Relaxed structures from a DFT study of gaseous Nb(OMe)2; name: dimethoxoniobium

They can include metastable forms and fragments. An ion may have rearranged or come apart. Learned potentials proposed many of the starting structures.

The neutral form of Nb(OMe)2 (2 C, 6 H, 1 Nb and 2 O atoms, quartet), relaxed in ωB97X-D3(BJ):
11
pbc="F F F"
Nb 0.012 0.005 -0.011
C 0.029 -3.046 -1.236
O 0.025 -1.748 -0.719
H -0.571 -3.708 -0.603
H -0.39 -3.054 -2.247
H 1.052 -3.434 -1.277
C -0.032 3.045 1.238
O -0.011 1.753 0.706
H 0.309 3.769 0.492
H 0.625 3.106 2.112
H -1.049 3.312 1.546

The cation of Nb(OMe)2 (2 C, 6 H, 1 Nb and 2 O atoms, charge +1, triplet), relaxed in ωB97X-D3(BJ):
11
pbc="F F F"
Nb 0.001 0.005 -0.013
C 0.031 -3.035 -1.225
O 0.018 -1.709 -0.699
H -0.532 -3.685 -0.554
H -0.431 -3.027 -2.212
H 1.064 -3.376 -1.297
C -0.031 3.034 1.228
O -0.017 1.714 0.686
H 0.357 3.726 0.48
H 0.597 3.056 2.119
H -1.056 3.298 1.487

The anion of Nb(OMe)2 (2 C, 6 H, 1 Nb and 2 O atoms, charge -1, triplet), relaxed in ωB97X-D3(BJ):
11
pbc="F F F"
Nb -0.009 -0.001 0.005
C -0.357 -2.891 -1.536
O -0.213 -1.68 -0.891
H 0.621 -3.322 -1.793
H -0.888 -3.616 -0.901
H -0.931 -2.778 -2.468
C 0.359 2.891 1.534
O 0.201 1.68 0.896
H 1.333 3.342 1.291
H 0.308 2.772 2.627
H -0.425 3.603 1.237
